Relaxed structures: Fm-3m SrF2(111) on P-31m PbSb2O6(11-20)

7 cells of SrF2(111) on 2 of PbSb2O6(11-20), with [2-31] along [1-101]; the film is strained by −0.9% and −1.6% in the plane and +1.2% along its normal. The learned potential PET-MAD placed the film on the substrate, for up to three pairs of terminations. DFT then relaxed up to 6 Å on each side of the interface, with the rest of the substrate held and the rest of the film rigid, and the same atoms of each slab alone.

The interface (84 F, 84 O, 14 Pb, 28 Sb and 42 Sr atoms), relaxed in r2SCAN+rVV10:
252
Lattice="5.35 9.2028 0 -5.35 9.2028 0 0 0 51.2" pbc="T T F"
O -3.566 7.479 6.695
O 1.784 7.479 6.695
O -3.565 10.92 6.694
O 1.785 10.92 6.694
O 1.297 4.598 7.243
O 1.297 13.801 7.243
Pb -4.884 9.198 7.525
Pb 0.466 9.198 7.525
Sb -2.922 6.126 7.81
Sb 2.427 6.126 7.81
Sb -2.923 12.273 7.811
Sb 2.427 12.273 7.811
O -1.639 4.598 8.021
O -1.639 13.801 8.021
O -1.591 7.292 8.788
O 3.759 7.292 8.788
O -1.591 11.108 8.789
O 3.759 11.108 8.789
O 1.495 2.875 9.535
O 1.492 6.325 9.534
O 1.495 12.078 9.535
O 1.492 15.528 9.534
O -3.733 9.201 9.692
O 1.617 9.201 9.692
Pb -0.069 4.602 10.401
Sb -2.648 7.654 10.425
Sb 2.702 7.654 10.425
Sb -2.647 10.749 10.426
Sb 2.703 10.749 10.426
Pb -0.069 13.804 10.401
O -1.569 9.201 11.062
O 3.78 9.201 11.062
O -1.549 2.847 11.468
O -1.552 6.353 11.467
O -1.549 12.049 11.468
O -1.552 15.556 11.467
O -3.781 7.457 12.083
O 1.569 7.457 12.083
O -3.781 10.949 12.083
O 1.569 10.949 12.083
O 1.569 4.601 12.45
O 1.569 13.804 12.45
Pb 0 0 13.091
Sb -2.675 6.135 13.091
Sb 2.675 6.135 13.091
Pb 0 9.203 13.091
Sb -2.675 12.271 13.091
Sb 2.675 12.271 13.091
O -1.569 4.601 13.732
O -1.569 13.804 13.732
O -1.569 7.457 14.099
O 3.781 7.457 14.099
O -1.569 10.949 14.099
O 3.781 10.949 14.099
O 1.569 2.856 14.74
O 1.569 6.347 14.74
O 1.569 12.059 14.74
O 1.569 15.55 14.74
O -3.781 9.203 15.107
O 1.569 9.203 15.107
Pb 0 4.601 15.748
Sb -2.675 7.669 15.748
Sb 2.675 7.669 15.748
Sb -2.675 10.737 15.748
Sb 2.675 10.737 15.748
Pb 0 13.804 15.748
O -1.569 9.203 16.389
O 3.781 9.203 16.389
O -1.569 2.856 16.756
O -1.569 6.347 16.756
O -1.569 12.059 16.756
O -1.569 15.55 16.756
O -3.781 7.457 17.396
O 1.569 7.457 17.396
O -3.781 10.949 17.396
O 1.569 10.949 17.396
O 1.569 4.601 17.764
O 1.569 13.804 17.764
Pb 0 0 18.404
Sb -2.675 6.135 18.404
Sb 2.675 6.135 18.404
Pb 0 9.203 18.404
Sb -2.675 12.271 18.404
Sb 2.675 12.271 18.404
O -1.569 4.601 19.045
O -1.569 13.804 19.045
O -1.559 7.439 19.43
O 3.723 7.476 19.447
O -1.581 10.947 19.401
O 3.736 10.911 19.425
O 1.557 2.866 20.049
O 1.51 6.335 20.01
O 1.547 12.06 20.04
O 1.596 15.538 20.077
O -3.749 9.182 20.398
O 1.504 9.201 20.492
Sb -2.691 10.742 21.043
Pb 0.003 4.621 21.085
Sb 2.58 7.616 21.084
Sb -2.653 7.662 21.091
Sb 2.627 10.75 21.078
Pb 0.054 13.821 21.097
O -1.536 9.233 21.661
O 3.674 9.167 21.764
O -1.546 2.842 22.033
O -1.65 15.461 22.033
O -1.526 12.037 22.055
O -1.472 6.469 22.184
O 1.432 7.286 22.677
O -3.751 7.509 22.739
O -3.732 10.881 22.702
O 1.534 11.056 22.726
O 1.81 13.896 22.926
O 1.581 4.45 23.11
Pb -0.111 9.381 23.555
Sb 2.614 6.046 23.708
Pb 4.974 9.139 23.699
Sb -2.588 12.135 23.736
Sb 2.759 12.339 23.722
Sb -2.625 6.267 23.814
O 3.51 7.426 24.635
O -1.733 13.736 24.596
O -1.683 4.682 24.658
O -1.523 10.884 24.73
O 3.716 11.005 24.674
O -1.842 7.501 25.073
F 1.163 15.364 25.119
F 1.415 2.446 25.179
F 1.393 12.477 25.186
F 1.34 5.997 25.388
F 1.013 9.792 25.986
F -0.256 17.872 26.275
Sr -3.379 9.228 26.635
Sr -1.001 15.599 26.747
Sr 0.843 3.964 26.849
Sr 0.173 7.725 26.776
Sr -0.318 11.747 26.79
Sr 3.281 10.084 26.866
Sr -2.903 5.058 26.966
F -2.262 13.302 27.488
F 0.247 1.78 27.6
F 2.489 7.875 27.607
F -1.232 9.546 27.602
F -0.636 5.615 27.656
F -3.905 7.104 27.669
F 2.13 11.986 27.714
F 0.273 13.866 27.731
F -3.506 9.186 29.23
F 1.022 3.877 29.294
F 0.256 7.755 29.26
F 3.372 10.273 29.337
F -0.459 11.637 29.283
F -1.213 15.678 29.269
F -2.72 5.114 29.404
Sr 0.294 1.627 30.141
Sr -1.948 13.451 30.063
Sr 1.069 16.096 30.113
Sr -0.476 5.578 30.216
Sr 2.577 8.15 30.166
Sr -1.247 9.509 30.162
Sr 1.82 12.129 30.159
F -1.233 3.369 31.003
F 1.824 5.998 31.003
F -1.998 7.313 31.003
F 4.881 8.627 31.003
F 1.06 9.942 31.003
F -2.762 11.257 31.003
F 0.295 13.886 31.003
F 0.301 1.621 32.661
F -0.463 5.565 32.661
F 2.594 8.195 32.661
F -1.227 9.509 32.661
F 1.83 12.139 32.661
F -1.991 13.453 32.661
F 1.066 16.083 32.661
Sr -1.23 3.372 33.52
Sr 1.827 6.001 33.52
Sr -1.994 7.316 33.52
Sr 4.884 8.631 33.52
Sr 1.063 9.946 33.52
Sr -2.759 11.26 33.52
Sr 0.298 13.89 33.52
F 1.06 3.807 34.378
F -2.762 5.122 34.378
F 0.295 7.751 34.378
F -3.526 9.066 34.378
F 3.352 10.38 34.378
F -0.469 11.695 34.378
F -1.233 15.639 34.378
F -1.227 3.374 36.036
F 1.83 6.003 36.036
F -1.991 7.318 36.036
F 4.887 8.633 36.036
F 1.066 9.948 36.036
F -2.756 11.262 36.036
F 0.301 13.892 36.036
Sr 1.063 3.81 36.895
Sr -2.759 5.125 36.895
Sr 0.298 7.754 36.895
Sr -3.523 9.069 36.895
Sr 3.355 10.384 36.895
Sr -0.466 11.698 36.895
Sr -1.23 15.643 36.895
F 0.295 1.616 37.752
F -0.469 5.56 37.752
F 2.588 8.189 37.752
F -1.233 9.504 37.752
F 1.824 12.133 37.752
F -1.998 13.448 37.752
F 1.06 16.078 37.752
F 1.066 3.812 39.411
F -2.756 5.127 39.411
F 0.301 7.756 39.411
F -3.52 9.071 39.411
F 3.359 10.386 39.411
F -0.463 11.7 39.411
F -1.227 15.645 39.411
Sr 0.3 1.619 40.272
Sr -0.465 5.563 40.272
Sr 2.592 8.193 40.272
Sr -1.229 9.507 40.272
Sr 1.828 12.137 40.272
Sr -1.993 13.451 40.272
Sr 1.064 16.081 40.272
F -1.235 3.369 41.135
F 1.822 5.999 41.135
F -1.999 7.314 41.135
F 4.88 8.628 41.135
F 1.058 9.943 41.135
F -2.763 11.258 41.135
F 0.294 13.887 41.135
F 0.299 1.621 42.763
F -0.465 5.565 42.763
F 2.592 8.194 42.763
F -1.229 9.509 42.763
F 1.828 12.139 42.763
F -1.993 13.453 42.763
F 1.064 16.083 42.763
Sr -1.232 3.373 43.629
Sr 1.825 6.002 43.629
Sr -1.996 7.317 43.629
Sr 4.883 8.631 43.629
Sr 1.061 9.946 43.629
Sr -2.76 11.261 43.629
Sr 0.297 13.89 43.629
F 1.058 3.81 44.476
F -2.764 5.125 44.476
F 0.293 7.754 44.476
F -3.528 9.069 44.476
F 3.35 10.383 44.476
F -0.471 11.698 44.476
F -1.235 15.642 44.476

The strained slab of Fm-3m SrF2(111) alone (84 F and 42 Sr atoms), relaxed in r2SCAN+rVV10:
126
Lattice="5.35 9.2028 0 -5.35 9.2028 0 0 0 32" pbc="T T F"
F -1.226 3.373 6.73
F 1.831 6.002 6.73
F -1.991 7.317 6.73
F 4.888 8.632 6.73
F 1.066 9.947 6.73
F -2.755 11.261 6.73
F 0.302 13.891 6.73
Sr 1.064 3.808 7.577
Sr -2.757 5.123 7.577
Sr 0.3 7.752 7.577
Sr -3.522 9.067 7.577
Sr 3.357 10.382 7.577
Sr -0.464 11.697 7.577
Sr -1.229 15.641 7.577
F 0.297 1.615 8.445
F -0.467 5.559 8.445
F 2.59 8.188 8.445
F -1.232 9.503 8.445
F 1.826 12.132 8.445
F -1.996 13.447 8.445
F 1.061 16.076 8.445
F 1.069 3.812 10.071
F -2.753 5.127 10.071
F 0.304 7.756 10.071
F -3.517 9.071 10.071
F 3.362 10.386 10.071
F -0.46 11.7 10.071
F -1.224 15.645 10.071
Sr 0.301 1.618 10.936
Sr -0.464 5.562 10.936
Sr 2.593 8.191 10.936
Sr -1.228 9.506 10.936
Sr 1.829 12.135 10.936
Sr -1.992 13.45 10.936
Sr 1.065 16.08 10.936
F -1.231 3.369 11.796
F 1.826 5.998 11.796
F -1.996 7.313 11.796
F 4.883 8.628 11.796
F 1.062 9.942 11.796
F -2.76 11.257 11.796
F 0.297 13.887 11.796
F 0.303 1.621 13.455
F -0.461 5.565 13.455
F 2.596 8.195 13.455
F -1.225 9.51 13.455
F 1.832 12.139 13.455
F -1.989 13.454 13.455
F 1.068 16.083 13.455
Sr -1.228 3.372 14.314
Sr 1.829 6.002 14.314
Sr -1.993 7.316 14.314
Sr 4.886 8.631 14.314
Sr 1.065 9.946 14.314
Sr -2.757 11.26 14.314
Sr 0.3 13.89 14.314
F 1.062 3.807 15.171
F -2.76 5.122 15.171
F 0.297 7.751 15.171
F -3.524 9.066 15.171
F 3.354 10.381 15.171
F -0.467 11.695 15.171
F -1.231 15.639 15.171
F -1.225 3.374 16.83
F 1.832 6.004 16.83
F -1.989 7.318 16.83
F 4.889 8.633 16.83
F 1.068 9.948 16.83
F -2.754 11.262 16.83
F 0.304 13.892 16.83
Sr 1.065 3.811 17.689
Sr -2.757 5.125 17.689
Sr 0.3 7.755 17.689
Sr -3.521 9.069 17.689
Sr 3.357 10.384 17.689
Sr -0.464 11.699 17.689
Sr -1.228 15.643 17.689
F 0.297 1.616 18.546
F -0.467 5.56 18.546
F 2.59 8.19 18.546
F -1.231 9.504 18.546
F 1.826 12.134 18.546
F -1.996 13.448 18.546
F 1.062 16.078 18.546
F 1.068 3.813 20.205
F -2.754 5.127 20.205
F 0.303 7.757 20.205
F -3.518 9.071 20.205
F 3.361 10.386 20.205
F -0.461 11.701 20.205
F -1.225 15.645 20.205
Sr 0.302 1.619 21.066
Sr -0.463 5.563 21.066
Sr 2.594 8.193 21.066
Sr -1.227 9.508 21.066
Sr 1.83 12.137 21.066
Sr -1.991 13.452 21.066
Sr 1.066 16.081 21.066
F -1.233 3.37 21.929
F 1.824 5.999 21.929
F -1.997 7.314 21.929
F 4.882 8.628 21.929
F 1.06 9.943 21.929
F -2.761 11.258 21.929
F 0.296 13.887 21.929
F 0.301 1.621 23.556
F -0.463 5.565 23.556
F 2.594 8.195 23.556
F -1.227 9.509 23.556
F 1.83 12.139 23.556
F -1.991 13.453 23.556
F 1.066 16.083 23.556
Sr -1.23 3.373 24.422
Sr 1.827 6.002 24.422
Sr -1.994 7.317 24.422
Sr 4.885 8.632 24.422
Sr 1.063 9.946 24.422
Sr -2.758 11.261 24.422
Sr 0.299 13.89 24.422
F 1.06 3.81 25.27
F -2.762 5.125 25.27
F 0.295 7.754 25.27
F -3.526 9.069 25.27
F 3.352 10.383 25.27
F -0.469 11.698 25.27
F -1.233 15.642 25.27
